Relaxed point defects in Tc9Al10Ge8 (I4mm)

Each is one defect in a periodic cell, named by the atoms that it adds and removes. Nearby atoms may have rearranged, and its site needn't be the most stable one. Unless it was free, the lattice is the bulk crystal's, which may come from another functional.

One interstitial H atom (Al20Ge16HTc18), relaxed in r2SCAN with the lattice free:
55
Lattice="0 -0.0002 -8.1982 -9.6496 0 0 0 9.6749 0.0002" pbc="T T T"
Tc -9.647 0.01 -8.171
Tc -6.428 0.013 -8.174
Tc -3.217 0.013 -8.174
Tc -9.647 3.246 -8.178
Tc -9.647 6.458 -8.18
Ge -8.049 1.625 -6.889
Ge -1.596 1.625 -6.889
Ge -4.822 1.654 -6.907
Ge -8.015 4.845 -6.909
Al -4.822 4.822 -6.896
Ge -1.63 4.845 -6.909
Ge -8.044 8.081 -6.888
Ge -4.822 8.087 -6.882
Ge -1.601 8.081 -6.888
Al -6.422 0.02 -5.471
Al -3.223 0.02 -5.471
Al -6.422 3.247 -5.457
Al -3.223 3.247 -5.457
Al -9.647 3.257 -5.472
Al -9.647 6.446 -5.474
Al -6.413 6.448 -5.457
Al -3.231 6.448 -5.457
Al -9.647 0.01 -5.44
Tc -8.028 1.642 -4.112
Tc -4.822 1.62 -4.085
Tc -1.617 1.642 -4.112
Tc -4.822 4.847 -4.066
Tc -8.045 4.85 -4.084
Tc -1.6 4.85 -4.084
Tc -8.024 8.059 -4.113
Tc -4.822 8.085 -4.075
Tc -1.621 8.059 -4.113
Al -9.647 0.01 -2.817
Ge -6.484 0.028 -2.829
Ge -3.161 0.028 -2.829
Ge -9.647 3.214 -2.814
Ge -6.454 3.223 -2.808
Ge -3.191 3.223 -2.808
Ge -9.647 6.491 -2.816
Ge -6.436 6.462 -2.801
Ge -3.209 6.462 -2.801
Al -8.063 1.612 -1.353
Al -4.822 1.61 -1.377
Al -1.582 1.612 -1.353
Al -4.822 4.702 -1.381
Al -8.057 4.849 -1.376
Al -1.588 4.849 -1.376
Al -8.054 8.091 -1.36
Al -1.591 8.091 -1.36
Al -4.822 8.238 -1.415
H -4.822 6.477 -0.777
Tc -6.451 3.22 -0.006
Tc -3.194 3.22 -0.006
Tc -6.44 6.478 -0.016
Tc -3.205 6.478 -0.016
